Relaxed point defects in Cd4SeS3 (Pmn21)

Each is one defect in a periodic cell, named by the atoms that it adds and removes. Nearby atoms may have rearranged, and its site needn't be the most stable one. Unless it was free, the lattice is the bulk crystal's, which may come from another functional.

One interstitial N atom (Cd24NS18Se6, charge +3), loosely relaxed in HSE06:
49
Lattice="0 7.2862 -6.8428 8.4139 0 -6.8428 -8.4139 -7.2862 -6.8428" pbc="T T T"
Cd 2.209 2.152 -17.506
Cd -0.021 -1.269 -17.269
S -2.091 -2.383 -16.357
Se 0.043 1.251 -16.386
Cd 2.362 -2.773 -13.925
Cd -2.216 -2.683 -13.904
Cd -4.051 1.101 -13.925
Cd 0.031 -6.248 -13.846
Cd 4.307 1.245 -13.832
Cd 0.101 1.435 -13.812
Cd 6.467 4.708 -13.776
Cd 2.121 4.773 -13.071
S -1.964 -4.943 -12.939
Se -4.143 -1.292 -12.881
S -2.048 2.274 -12.879
S 2.203 2.304 -12.843
S -0.381 -1.071 -12.471
N 0.919 -2.027 -12.192
S 1.343 -2.386 -10.674
Cd -2.126 -4.819 -10.432
Cd 4.653 -0.909 -10.373
Cd -2.15 2.483 -10.368
Cd -6.214 -4.814 -10.35
Cd -4.336 -1.18 -10.251
Cd 2.205 2.401 -10.289
Cd 6.271 2.525 -10.343
Cd 4.241 6.119 -10.309
Cd -0.662 -0.915 -9.744
S -4.151 -6.048 -9.576
S 2.155 4.846 -9.57
S -6.389 -2.425 -9.493
S -4.194 1.26 -9.512
S -2.071 4.836 -9.477
S 4.254 1.294 -9.389
S -2.397 -2.545 -9.317
Se -0.009 1.447 -9.241
Cd 2.107 4.779 -7.016
Cd -2.079 -2.605 -6.791
Cd 4.257 1.268 -6.837
Cd 0.08 1.206 -6.577
S -6.205 -5.115 -6.284
S -0.01 -1.304 -6.099
Se 4.324 -1.254 -6.118
Se -4.191 -1.24 -6.055
S 0.068 5.97 -6.104
S -2.087 2.372 -6.019
S 2.193 2.44 -6.037
Cd 0.031 -1.305 -3.5
Se 0.009 1.206 -2.763

One interstitial N atom (Cd24NS18Se6, charge +2, atomic moments summing to 0.6 μB), loosely relaxed in HSE06:
49
Lattice="0 7.2862 -6.8428 8.4139 0 -6.8428 -8.4139 -7.2862 -6.8428" pbc="T T T"
Cd 2.114 2.345 -17.457
Cd -0.042 -1.3 -17.26
S -2.091 -2.431 -16.288
Se 0.041 1.201 -16.341
Cd 2.432 -2.76 -13.963
Cd -4.066 1.112 -13.863
Cd 4.294 1.3 -13.871
Cd 0.032 -6.231 -13.808
Cd -2.079 -2.627 -13.785
Cd 6.414 4.74 -13.819
Cd 0.105 1.269 -13.731
Cd 2.128 4.779 -13.004
S -1.995 -4.965 -12.926
Se -4.153 -1.311 -12.895
S -2.034 2.287 -12.884
S 2.19 2.312 -12.828
S -0.254 -1.112 -12.491
N 1.158 -1.985 -12.237
S 1.634 -2.223 -10.644
Cd 4.294 -1.061 -10.485
Cd -2.109 -4.857 -10.407
Cd -6.214 -4.846 -10.363
Cd -2.202 2.511 -10.373
Cd -4.318 -1.152 -10.258
Cd 2.178 2.39 -10.26
Cd 6.231 2.48 -10.325
Cd 4.246 6.094 -10.213
Cd -0.538 -0.953 -9.84
S 2.097 4.849 -9.567
S -4.156 -6.055 -9.532
S -6.369 -2.446 -9.537
S -4.265 1.306 -9.548
S -2.224 4.88 -9.511
S -2.334 -2.53 -9.385
S 4.212 1.203 -9.434
Se -0.065 1.455 -9.251
Cd 2.09 4.781 -6.998
Cd -1.98 -2.635 -6.874
Cd 4.245 1.253 -6.886
Cd 0.043 1.219 -6.602
S -6.213 -5.095 -6.253
Se -4.066 -1.216 -6.22
S 0.005 -1.283 -6.073
S 2.178 2.422 -6.054
S 0.032 5.963 -6.109
Se 4.322 -1.234 -6.035
S -2.105 2.41 -6.015
Cd -0.075 -1.31 -3.48
Se -0.002 1.199 -2.74

One interstitial N atom (Cd24NS18Se6, charge +1, atomic moments summing to 1.3 μB), loosely relaxed in HSE06:
49
Lattice="0 7.2862 -6.8428 8.4139 0 -6.8428 -8.4139 -7.2862 -6.8428" pbc="T T T"
Cd 0.034 -1.262 -17.3
S -2.078 -2.353 -16.392
Se 0.143 1.234 -16.425
Cd -2.024 -2.465 -13.859
Cd 2.037 -2.438 -13.891
Cd -4.197 1.335 -13.871
Cd -0.019 -6.107 -13.752
Cd 0.034 1.184 -13.783
Cd 6.354 4.856 -13.816
Cd 4.199 1.287 -13.227
S -2.061 2.444 -13.063
S -2.091 -4.846 -12.982
Se -4.198 -1.192 -13.042
S 0.013 -1.223 -12.988
S 2.046 2.479 -12.895
Cd 2.064 -4.551 -10.588
Cd -2.073 2.687 -10.571
Cd -6.265 -4.894 -10.454
Cd -4.18 -1.669 -10.508
Cd -0.012 -1.197 -10.455
Cd -2.065 -4.902 -10.433
Cd 6.281 2.547 -10.362
Cd 2.059 2.508 -10.332
Cd 4.225 6.119 -10.314
Cd 4.212 -1.139 -10.238
N -4.197 1.928 -10.009
S -4.174 -6.022 -9.567
S -6.34 -2.501 -9.579
S -2.029 -2.488 -9.574
S 4.18 1.316 -9.578
S 2.108 4.911 -9.555
S 2.076 -2.305 -9.506
Se -0.127 1.264 -9.521
S -2.096 4.951 -9.513
S -4.372 0.688 -9.096
Cd -2.028 -2.431 -7.035
Cd 2.061 -2.43 -6.962
Cd 4.213 1.314 -7.017
Cd 2.037 4.826 -7.024
Cd -0.001 1.187 -6.868
S -6.325 -4.837 -6.221
S 2.098 2.437 -6.157
Se -4.205 -1.294 -6.056
S -0.006 -1.23 -6.116
Se 4.208 -1.173 -6.122
S -2.061 2.476 -6.076
S 0.009 6.052 -6.139
Cd 0.013 -1.236 -3.573
Se -0.017 1.235 -2.702

One interstitial N atom (Cd24NS18Se6, atomic moments summing to 0.6 μB), relaxed in HSE06:
49
Lattice="0 7.2862 -6.8428 8.4139 0 -6.8428 -8.4139 -7.2862 -6.8428" pbc="T T T"
Cd 0.085 -1.274 -17.286
Se 0.178 1.24 -16.484
S -2.053 -2.366 -16.389
Cd 2.06 -2.445 -13.908
Cd 0.065 1.188 -13.854
Cd -2.027 -2.453 -13.847
Cd -4.211 1.327 -13.839
Cd 6.353 4.815 -13.848
Cd -0.006 -6.102 -13.727
Cd 4.124 1.246 -13.428
S -2.04 2.433 -13.132
S -2.101 -4.85 -12.985
Se -4.181 -1.191 -12.978
S 0.03 -1.211 -13.008
S 2.029 2.504 -12.886
Cd -2.242 2.575 -10.625
Cd 2.178 -4.496 -10.504
Cd -0.019 -1.144 -10.467
Cd -6.261 -4.894 -10.449
Cd -2.062 -4.94 -10.429
Cd -4.07 -1.5 -10.379
Cd 6.261 2.529 -10.375
Cd 2.04 2.505 -10.334
Cd 4.237 6.101 -10.304
Cd 4.24 -1.132 -10.217
N -4.255 1.967 -10.031
S -4.18 -6.044 -9.558
S -6.28 -2.511 -9.597
S -1.951 -2.545 -9.581
S 4.167 1.325 -9.556
S 2.059 -2.208 -9.485
Se -0.166 1.31 -9.543
S -2.092 4.895 -9.538
S 2.121 4.908 -9.524
S -4.421 0.655 -9.087
Cd -2.01 -2.428 -7.048
Cd 2.049 -2.405 -6.956
Cd 4.2 1.31 -7.004
Cd 2.064 4.834 -6.979
Cd -0.06 1.208 -6.893
S -6.332 -4.827 -6.186
S 2.069 2.423 -6.156
S -0.009 -1.201 -6.096
Se 4.225 -1.181 -6.114
S -2.131 2.452 -6.077
S -0.002 6.036 -6.141
Se -4.189 -1.32 -6.031
Cd 0.006 -1.26 -3.549
Se -0.024 1.227 -2.692

One interstitial N atom (Cd24NS18Se6, charge -1), loosely relaxed in HSE06:
49
Lattice="0 7.2862 -6.8428 8.4139 0 -6.8428 -8.4139 -7.2862 -6.8428" pbc="T T T"
Cd 2.203 2.384 -17.263
Cd 0.024 -1.366 -16.285
Se 0.031 1.274 -16.291
Cd -1.992 -2.867 -14.016
N -0.004 -1.914 -13.999
Cd 2.008 -2.726 -13.89
Cd -4.08 1.125 -13.77
Cd 4.168 1.225 -13.846
Cd 0.061 1.549 -13.671
Cd 6.446 4.812 -13.701
Cd 0.04 -6.342 -13.604
Se -4.066 -1.408 -13.049
S -2.082 -5.089 -12.875
S -2.165 2.56 -12.893
S 2.22 2.559 -12.891
S -0.369 -0.729 -12.8
Cd 6.273 2.343 -10.473
Cd -6.241 -4.898 -10.405
Cd 0.064 -1.274 -10.41
Cd -4.08 -1.243 -10.422
Cd -2.145 2.493 -10.353
Cd -2.161 -4.848 -10.345
Cd 4.206 -1.225 -10.281
Cd 2.179 2.498 -10.343
Cd 4.133 6.07 -10.296
S 6.176 4.728 -9.706
S -6.113 -2.522 -9.614
S 2.111 -2.489 -9.559
S -4.191 -6.1 -9.486
S -2.036 -2.454 -9.497
S -4.167 1.172 -9.543
Se 0.019 1.232 -9.505
S 4.2 1.199 -9.521
S -2.119 4.867 -9.442
S 2.056 4.862 -9.44
Cd -2.182 -2.373 -6.966
Cd 2.029 -2.398 -7.018
Cd 4.197 1.219 -6.972
Cd 0.013 1.155 -6.865
Cd 2.013 4.834 -6.846
S -2.115 2.342 -6.163
S -6.243 -5.072 -6.097
S -0.047 -1.266 -6.081
Se 4.198 -1.256 -6.11
Se -4.385 -1.242 -6.083
S 2.107 2.363 -6.108
S 0.016 5.919 -5.813
Cd -0.018 -1.3 -3.523
Se 0.007 1.181 -2.607

One interstitial N atom (Cd24NS18Se6, charge -3), relaxed in HSE06:
49
Lattice="0 7.2862 -6.8428 8.4139 0 -6.8428 -8.4139 -7.2862 -6.8428" pbc="T T T"
Cd -0.156 -1.081 -17.191
Cd 2.026 2.431 -17.137
S -2.119 -2.484 -16.317
Se -0.254 1.385 -16.271
Cd -4.16 1.54 -13.958
Cd 6.379 4.785 -13.764
Cd -1.999 -2.425 -13.702
Cd 0.097 1.041 -13.66
Cd 4.249 1.287 -13.728
Cd -0.174 -5.978 -13.543
S 0.3 -1.428 -13.177
Se -4.158 -1.04 -13.006
S 2.143 2.431 -12.863
S -2.216 -4.753 -12.667
S -1.853 2.269 -12.703
Cd 0.241 -1.274 -10.677
Cd 4.15 5.793 -10.392
Cd -4.148 -1.153 -10.318
Cd -2.099 2.355 -10.252
Cd 2.176 2.403 -10.316
Cd 6.331 2.411 -10.316
Cd -6.141 -4.73 -10.197
Cd 4.257 -1.167 -10.082
Cd -2.684 -4.477 -9.846
S -6.409 -2.233 -9.786
S -4.377 -6.433 -9.748
S -1.885 -2.026 -9.668
S 2.148 -2.436 -9.446
Se 0.098 1.12 -9.416
S -4.261 1.283 -9.416
S -2.071 4.8 -9.443
S 2.034 4.767 -9.431
S 4.255 1.281 -9.338
N -3.998 -3.811 -8.124
Cd -5.78 -2.772 -7.286
Cd -2.379 -2.703 -7.091
Cd 1.87 -2.49 -6.925
Cd 0.064 1.084 -6.769
Cd 2.085 4.916 -6.842
Cd 4.192 1.339 -6.744
Se 4.14 -1.295 -6.194
S -0.07 6.102 -6.076
S -0.174 -1.33 -6.04
S -2.03 2.413 -6.028
S 2.05 2.488 -5.994
S -6.447 -4.946 -5.941
Se -4.193 -1.078 -5.843
Cd 0 -1.286 -3.506
Se 0.035 1.201 -2.549

One interstitial N atom (Cd24NS18Se6, charge -2, atomic moments summing to 0.7 μB), relaxed in HSE06:
49
Lattice="0 7.2862 -6.8428 8.4139 0 -6.8428 -8.4139 -7.2862 -6.8428" pbc="T T T"
Cd 2.241 2.571 -17.449
Cd 0.057 -1.393 -17.139
Se 0.107 1.154 -16.455
S -2.106 -2.488 -16.262
Cd 4.272 1.427 -13.884
Cd -0.355 -6.304 -13.766
Cd 0.292 1.01 -13.827
Cd 6.327 4.785 -13.767
Cd -1.989 -2.447 -13.679
Cd 2.372 -2.742 -13.504
Cd -4.195 1.712 -13.469
S -1.701 2.373 -13.158
S -2.269 -4.885 -12.897
S 0.198 -1.359 -12.91
Se -4.136 -1.069 -12.902
S 2.195 2.441 -12.88
Cd -2.522 2.693 -10.744
Cd 4.154 -1.696 -10.57
Cd -0.009 -1.155 -10.365
Cd -6.25 -4.867 -10.296
Cd -2.133 -4.917 -10.313
Cd 2.115 2.372 -10.308
Cd 6.106 2.397 -10.322
Cd -4.24 -1.241 -10.239
Cd 4.247 6.152 -10.111
S -2.082 -2.46 -9.601
Se -0.2 1.343 -9.556
S 4.124 1.039 -9.539
S -4.256 1.201 -9.532
S 2.145 4.825 -9.465
S -6.266 -2.509 -9.362
S 1.982 -2.411 -9.408
S -2.063 4.88 -9.438
S -4.204 -6.008 -9.316
Cd -1.908 -2.511 -7.052
Cd 4.087 1.236 -7.017
Cd 2.083 -2.455 -6.889
Cd -0.004 1.222 -6.921
Cd 2.148 4.888 -6.899
Se -3.99 -1.072 -6.287
S -6.711 -5.157 -6.232
S 0.053 -1.19 -6.064
Se 4.227 -1.205 -5.953
S -2.075 2.439 -6.025
S 2.072 2.456 -6.04
S -0.018 5.92 -6.022
N -4.405 -3.758 -5.042
Cd 0.026 -1.329 -3.519
Se -0.084 1.175 -2.712
